Relaxed structures: amorphous Sb47As15Te29S9

A learned potential made each cell by melting and quenching, and DFT then relaxed it at 0 K.

A cell of the glass, with its volume free (15 As, 9 S, 47 Sb and 29 Te atoms), relaxed in r2SCAN+rVV10:
100
Lattice="14.6597 0 0 0 14.6597 0 0 0 14.6597" pbc="T T T"
Sb 10.082 6.637 0.237
As 14.133 8.128 0.527
Sb 5.718 9.297 0.532
Sb 10.546 0.098 0.661
As 11.121 2.723 0.751
Sb 7.22 13.212 0.765
Sb 2.432 3.942 1.235
Sb 8.469 8.808 1.312
Sb 10.633 10.761 1.302
Te 2.918 6.703 1.453
Sb 6.936 4.857 1.605
Sb 5.37 2.36 1.773
As 2.364 10.053 1.799
As 14.48 10.189 1.846
Sb 2.586 12.735 1.845
Te 12.875 13.786 1.983
As 7.552 0.856 2.166
Sb 13.448 1.917 2.56
Sb 9.486 3.221 2.852
Te 10.732 5.95 3.025
As 13.224 8.525 3.257
As 5.15 11.526 3.443
Te 14.143 4.987 3.494
Te 1.232 1.025 3.848
Te 6.349 6.379 3.919
As 11.311 9.987 3.867
As 3.461 9.776 4.022
Te 8.868 12.402 4.018
Sb 1.985 3.768 4.129
Sb 9.123 8.133 4.205
S 0.353 12.081 4.312
Te 11.407 1.913 4.596
Sb 7.371 0.163 4.739
As 7.134 10.616 4.78
Te 4.994 2.407 4.853
Sb 0.568 8.044 5.015
Sb 4.896 13.417 5.336
Sb 12.857 12.79 5.358
S 8.549 3.577 5.909
Sb 1.677 10.633 5.866
Sb 12.743 4.988 6.082
Sb 6.229 4.6 6.159
Te 3.298 6.046 6.216
Sb 14.03 0.649 6.425
Te 9.845 6.829 6.835
As 6.009 11.507 6.824
Te 4.672 8.341 6.977
As 13.832 7.253 7.132
Sb 11.71 8.979 7.092
Te 1.815 14.086 7.448
Te 0.277 3.698 7.49
S 9.841 12.053 7.458
Te 13.708 11.48 7.74
S 7.038 0.497 7.901
Sb 9.055 2.207 7.879
Sb 3.22 2.006 8.406
S 11.255 4.087 8.519
Te 12.236 0.312 8.641
Sb 1.422 6.071 8.692
Sb 7.74 12.474 8.66
Te 7.805 9.361 9.126
S 0.857 9.148 9.373
S 4.707 13.127 9.407
Sb 5.79 7.352 9.477
S 11.372 9.249 9.536
Sb 11.452 11.846 9.499
Sb 3.045 10.236 9.634
Te 7.764 3.824 9.84
Sb 5.467 0.759 9.909
Te 3.955 4.566 9.902
Sb 9.872 5.746 9.932
Sb 0.696 13.869 10.047
Sb 12.598 2.766 10.148
As 1.462 1.817 10.458
S 14.629 5.7 10.81
Sb 13.794 8.748 11.173
As 4.177 8.495 11.344
Sb 3.059 12.629 11.326
Te 10.141 1.527 11.48
Sb 8.33 9.242 11.922
As 3.212 1.167 12.021
Te 13.327 11.343 12.117
Te 11.74 5.167 12.215
Te 7.676 6.534 12.186
Sb 5.743 10.383 12.475
Te 9.774 12.302 12.455
Sb 1.628 5.946 12.587
Sb 3.941 3.65 12.685
Sb 7.636 14.221 12.747
Sb 11.814 14.299 12.763
Te 1.209 8.742 13.17
Te 14.17 2.136 13.425
Sb 9.601 3.709 13.402
Te 6.418 2.49 13.579
Sb 11.817 8.856 14.026
Te 0.971 12.852 14.007
Sb 1.878 0.888 14.345
Sb 5.245 6.508 14.435
Sb 14.546 4.71 14.633
Te 4.576 13.324 14.567

A cell of the glass, with its volume free (15 As, 9 S, 47 Sb and 29 Te atoms), relaxed in r2SCAN+rVV10:
100
Lattice="14.7349 0 0 0 14.7349 0 0 0 14.7349" pbc="T T T"
Te 8.158 8.729 0.38
As 12.01 7.603 0.535
Te 0.063 3.199 0.553
Sb 14.68 12.526 0.583
Sb 11.367 3.562 0.678
Te 12.321 14.092 0.687
Sb 2.613 1.82 0.759
Sb 3.611 7.028 1.008
Sb 4.395 9.807 1.002
Te 8.892 4.872 1.183
Sb 14.72 8.662 1.274
Te 5.477 0.648 1.704
Sb 10.844 9.752 1.655
Sb 8.484 1.704 2.188
As 5.12 12.84 2.184
As 3.1 4.02 2.298
S 10.948 2.101 2.576
Te 2.116 10.273 2.574
Sb 7.664 12.028 2.568
Te 6.162 6.579 2.71
Sb 11.652 6.201 2.83
As 14.263 2.303 2.922
Te 1.14 0.198 3.016
Sb 11.317 12.95 3.178
Te 13.204 10.818 3.411
Te 14.362 6.871 3.462
Sb 5.384 4.03 3.728
As 10.044 8.24 3.731
Te 8.326 14.38 4.145
Sb 1.557 3.436 4.342
As 4.226 13.08 4.482
As 7.257 10.633 4.766
Te 12.463 0.092 4.961
S 8.593 5.172 4.993
Sb 4.795 0.923 5.1
Sb 7.527 7.388 5.279
Sb 4.168 8.907 5.328
As 2.111 5.736 5.552
As 12.238 4.781 5.789
Sb 11.364 9.323 5.8
Sb 2.057 1.102 5.983
As 5.968 12.298 6.026
As 4.373 4.878 6.141
Sb 9.194 2.079 6.233
Te 9.624 11.641 6.175
Sb 1.443 9.075 6.39
As 5.313 6.999 6.858
Te 13.566 2.882 7.002
Sb 13.366 6.873 7.039
Sb 9.902 4.761 7.096
Sb 2.213 11.794 7.107
Sb 11.883 13.312 7.214
As 4.651 10.653 7.311
Te 9.396 8.034 7.598
Sb 5.49 0.738 7.946
Sb 7.093 3.145 7.934
Sb 0.794 5.124 7.917
S 7.88 13.906 8.094
Te 3.178 2.689 8.324
Sb 9.993 0.459 8.444
Te 2.21 7.709 8.816
Te 14.595 0 8.934
Te 13.443 10.226 8.991
Sb 9.992 10.752 9.481
Sb 11.943 7.217 9.561
S 7.469 10.628 9.753
Sb 2.206 11.423 9.955
Te 5.745 5.785 10.118
Sb 12.577 2.425 10.223
As 8.284 2.586 10.362
Sb 4.112 13.523 10.446
Sb 1.841 1.417 10.54
Te 10.866 4.757 10.589
Sb 7.174 13.098 10.567
Sb 0.392 8.825 10.837
Sb 14.399 12.643 10.868
S 6.66 1.149 10.977
Te 10.578 13.196 11.089
Te 0.195 3.694 11.153
S 13.673 6.913 11.315
S 4.344 9.283 11.697
Sb 7.564 4.714 11.952
Sb 3.793 6.779 11.957
Te 10.294 9.335 11.979
Sb 7.299 9.413 12.231
S 12.068 1.312 12.492
Te 3.392 3.38 12.967
Te 1.053 14.146 13.158
As 10.232 2.338 13.266
Sb 3.919 13.039 13.275
Sb 2.834 10.342 13.356
Sb 6.314 0.774 13.541
Te 13.415 10.659 13.516
Te 6.851 11.885 13.469
Sb 10.769 11.838 13.631
S 5.273 6.68 13.911
Sb 9.76 6.72 13.946
Te 1.269 7.048 13.98
Sb 5.967 3.589 14.101
Sb 9.033 0.25 14.468

A cell of the glass, with its volume free (15 As, 9 S, 47 Sb and 29 Te atoms), relaxed in r2SCAN+rVV10:
100
Lattice="14.8103 0 0 0 14.8103 0 0 0 14.8103" pbc="T T T"
Sb 6.542 0.154 0.212
Sb 13.442 14.734 0.188
As 2.743 10.411 0.331
Te 10.967 10.711 0.778
Sb 1.42 0.347 1.005
Sb 6.713 10.21 1.097
Sb 4.116 3.212 1.173
As 7.933 4.64 1.233
Sb 1.379 8.217 1.195
S 8.392 1.257 1.467
Sb 13.376 12.149 1.561
Sb 12.167 8.257 1.667
Te 12.493 2.308 1.755
Sb 0.788 4.543 2.283
Sb 10.076 14.32 2.264
Te 4.743 0.38 2.38
Sb 8.829 6.902 2.36
Sb 3.886 11.722 2.498
As 5.915 4.443 2.699
Sb 6.209 8.034 2.928
Te 1.39 13.077 2.969
Te 14.409 9.349 3.095
As 8.598 12.216 3.195
As 13.307 5.495 3.35
Sb 6.888 2.164 3.718
As 0.867 2.343 3.919
Te 3.171 9.446 4.144
Sb 2.394 5.943 4.319
Te 9.34 3.714 4.429
Sb 13.145 3.032 4.466
Te 12.357 13.115 4.508
Sb 7.105 13.87 4.715
Sb 10.711 0.718 4.83
Te 11.302 9.427 5.024
Te 7.412 9.353 5.123
As 10.186 11.789 5.094
Sb 14.593 6.964 5.237
Te 4.549 1.615 5.62
S 5.533 6.069 5.565
Te 5.252 11.957 5.632
Sb 8.271 5.948 5.924
Sb 1.995 3.599 6.024
Te 1.608 10.746 6.103
Sb 2.85 13.343 6.363
Sb 5.268 8.184 6.695
Te 14.471 0.056 6.762
Sb 9.101 14.065 6.818
Te 14.319 4.733 7.224
Te 10.941 6.139 7.334
Te 8.472 2.012 7.741
As 13.626 11.294 7.664
Sb 10.496 8.854 7.835
Sb 5.607 1.688 8.232
Sb 5.028 4.492 8.244
Te 2.282 7.402 8.265
As 7.647 5.066 8.393
As 11.545 12.367 8.37
As 13.102 9.026 8.512
As 12.397 14.704 8.482
Sb 0.618 1.599 8.941
Te 7.063 7.588 8.898
Te 6.271 13.248 9.16
S 2.948 0.915 9.258
Sb 3.317 13.19 9.275
S 4.238 10.288 9.36
Sb 1.237 5.078 9.507
Te 0.364 11.95 9.7
Sb 11.935 4.203 10
Sb 9.941 1.336 10.141
As 6.199 10.882 10.341
Sb 3.789 8.111 10.567
Sb 14 14.494 10.654
As 11.518 12.2 10.842
Sb 13.764 6.306 10.883
Te 10.022 8.448 10.964
Te 5.372 4.377 11.085
Sb 12.581 9.628 11.089
S 9.307 11.918 11.113
Sb 9.731 5.591 11.367
Sb 8.453 14.169 11.74
S 8.742 2.674 11.93
Sb 4.264 1.993 12.101
Te 12.788 2.39 12.117
Te 1.522 8.75 12.063
Sb 2.219 5.429 12.726
Te 5.481 11.926 12.673
S 2.143 2.928 12.99
Sb 2.017 11.916 13.013
S 10.258 14.447 13.411
Sb 14.103 5.377 13.628
Te 14.084 11.986 13.572
Sb 10.389 2.17 13.741
Sb 7.038 5.918 13.838
Sb 4.872 9.401 13.864
Te 10.719 5.517 13.969
As 5.933 2.625 14.126
S 2.759 14.096 14.053
Sb 13.97 8.202 14.202
Sb 8.593 8.35 14.661
Te 4.182 6.053 14.801

A cell of the glass, with its volume free (15 As, 9 S, 47 Sb and 29 Te atoms), relaxed in r2SCAN+rVV10:
100
Lattice="14.7394 0 0 0 14.7394 0 0 0 14.7394" pbc="T T T"
Sb 6.467 8.445 0
Te 10.535 2.46 0.103
S 13.83 5.149 0.215
Sb 10.559 10.415 0.238
Te 0.538 1.732 0.941
Sb 13.448 11.221 1.104
Sb 7.903 1.797 1.291
Sb 7.882 6.33 1.44
As 3.612 8.441 1.38
Sb 3.35 3.85 1.461
Sb 11.717 5.301 1.482
Sb 1.032 7.885 1.621
Te 1.615 12.489 1.647
S 12.621 7.717 1.729
Te 5.639 11.657 1.75
Te 8.957 14.048 2.4
Sb 12.901 1.022 2.47
Te 9.088 9.344 2.644
Te 4.838 1.682 2.772
Te 5.251 5.783 2.813
Te 1.013 5.711 3.462
Te 12.233 12.202 3.479
Te 8.622 3.19 3.647
S 13.196 3.131 3.714
Sb 11.728 8.445 3.854
Sb 5.86 13.25 4.028
Sb 14.253 14.043 4.383
Te 1.171 10.211 4.489
Sb 5.983 3.553 4.572
S 11.084 6.228 4.595
S 3.451 13.105 4.73
Sb 4.463 8.636 4.905
Sb 9.138 11.125 4.865
Te 1.714 1.689 5.413
Sb 2.976 6.205 5.45
Sb 8.704 6.804 5.43
As 6.546 11.011 5.435
As 11.878 2.837 5.549
Sb 14.271 8.33 5.733
Te 10.337 14.087 6.284
As 9.912 9.053 6.488
Sb 3.139 10.679 6.534
Sb 12.914 0.56 6.647
Te 5.931 0.746 6.716
Sb 13.439 4.658 6.829
Te 5.974 7.167 6.819
Sb 3.237 14.477 6.808
Sb 12.867 10.357 7.292
As 1.162 6.921 7.369
Sb 1.997 3.485 7.654
Te 9.163 5.163 7.717
Sb 7.273 12.078 7.765
Te 0.164 12.342 7.767
Sb 8.935 1.076 8.014
Sb 5.19 3.195 8.393
Sb 11.635 6.358 8.398
Te 8.668 9.774 8.647
Te 2.213 8.94 8.671
As 14.366 3.073 8.791
S 3.207 1.92 9.17
Te 5.089 11.696 9.527
Te 11.066 2.159 9.588
Sb 4.984 7.946 9.602
Sb 13.594 9.11 9.793
As 8.391 14.015 9.942
Te 3.768 5.417 10.049
Sb 11.734 12.592 10.004
Sb 0.055 5.257 10.314
Sb 5.648 14.371 10.38
Sb 14.474 11.799 10.557
Te 6.687 3.099 10.805
Te 7.479 6.733 11.03
As 11.128 8.921 10.99
Sb 12.002 5.196 11.071
Te 14.706 0.596 11.267
Sb 11.967 0.258 11.59
As 8.354 11.091 11.598
Sb 8.652 1.262 11.72
S 4.164 8.818 12.048
As 10.823 11.145 12.061
S 1.05 4.199 12.339
Sb 2.008 7.711 12.305
Te 3.201 13.407 12.31
Sb 12.431 7.45 12.819
Sb 8.63 8.716 12.855
As 6.671 14.385 12.862
Sb 9.312 4.387 13.018
Sb 5.535 6.246 13.096
Sb 13.859 3.173 13.447
Te 0.626 9.899 13.406
Te 3.747 2.599 13.619
As 7.247 12.088 13.607
Sb 0.633 14.014 13.972
As 10.288 6.527 14.278
S 13.04 13.105 14.277
Sb 4.496 14.73 14.447
As 7.093 4.434 14.5
Sb 9.543 13.082 14.572
As 2.693 6.623 14.695
Sb 3.184 10.77 14.699

A cell of the glass, with its volume free (15 As, 9 S, 47 Sb and 29 Te atoms), relaxed in r2SCAN+rVV10:
100
Lattice="14.8063 0 0 0 14.8063 0 0 0 14.8063" pbc="T T T"
Sb 13.417 1.064 0.039
As 5.955 0.698 0.245
As 13.664 4.683 0.239
Sb 8.271 14.099 0.232
Sb 6.886 8.541 0.275
Sb 1.409 14.303 0.907
Te 1.229 7.951 0.952
Sb 3.693 5.813 1.37
Sb 12.775 6.899 1.393
Te 2.42 11.639 1.551
Te 11.14 10.158 1.663
As 10.243 6.002 1.782
S 2.909 1.024 1.977
S 5.486 4.245 1.973
Te 8.265 2.22 2.419
Sb 4.974 14.334 2.419
Te 7.739 12.668 2.622
Sb 11.898 13.145 2.627
Sb 7.605 7.19 2.74
Te 13.123 1.048 2.863
Sb 10.506 3.738 3.299
Te 4.838 8.33 3.416
Te 0.953 4.639 3.525
Sb 8.986 9.558 3.75
Sb 14.301 11.922 3.794
As 13.409 6.006 3.866
Sb 9.315 14.621 4.2
Sb 5.87 1.556 4.366
Sb 10.84 7.492 4.743
Sb 0.193 7.991 4.763
Te 9 5.339 5.199
Sb 4.039 4.449 5.34
Te 13.043 9.97 5.393
Te 3.361 0.216 5.566
Sb 3.458 7.285 5.586
Sb 0.34 2.954 5.745
Te 10.515 12.353 5.738
Te 6.825 9.863 5.947
Te 14.534 13.783 5.93
As 7.262 14.671 5.919
Te 10.909 1.887 5.976
Sb 4.388 12.269 5.971
S 2.372 10.878 6.259
Sb 13.019 4.688 6.868
Te 6.342 4.129 6.962
S 10.973 8.04 7.175
Sb 0.418 6.532 7.315
As 2.334 3.9 7.354
Sb 11.803 14.19 7.489
Sb 8.434 1.663 7.604
Sb 0.442 11.59 7.737
Sb 5.277 7.986 7.83
Sb 7.868 11.62 7.852
Sb 3.539 1.595 8.029
Sb 10.16 5.979 8.229
Sb 5.125 12.331 8.793
S 9.47 14.411 8.807
Sb 1.079 0.634 9.033
Sb 13.238 2.682 8.965
As 7.762 7.413 9.025
As 4.124 9.917 9.361
Te 0.234 8.271 9.495
Te 12.303 12.049 9.571
S 6.525 0.821 9.729
As 1.732 12.972 9.71
Te 8.801 9.671 9.751
Te 4.102 6.089 9.863
As 5.339 2.821 9.961
Te 10.668 3.151 10.08
Sb 12.273 8.782 10.109
S 11.336 6.489 10.357
Te 0.174 4.212 10.587
Sb 10.42 0.516 11.031
Te 7.566 3.983 11.324
Sb 6.289 7.091 11.33
As 5.675 9.77 11.283
Sb 14.326 12.871 11.37
S 13.65 0.413 11.691
Sb 1.144 1.726 11.724
As 4.011 1.94 11.839
Sb 7.742 1.202 11.867
Te 1.667 10.342 12.156
As 4.024 4.111 12.89
Sb 11.993 4.498 12.949
Te 12.865 8.588 12.948
Sb 4.692 14.173 13.007
Sb 8.898 8.012 13.117
Te 7.597 12.059 13.191
Sb 3.979 9.383 13.346
S 2.223 14.102 13.378
Sb 0.772 5.981 13.656
Sb 10.592 10.29 13.719
Te 10.855 2.117 14.08
As 5.33 6.595 14.112
Sb 9.499 5.415 14.154
Sb 6.337 4.079 14.403
As 2.31 3.994 14.624
Sb 0.228 10.345 14.576
Te 12.643 13.156 14.654
Te 4.972 11.718 14.759
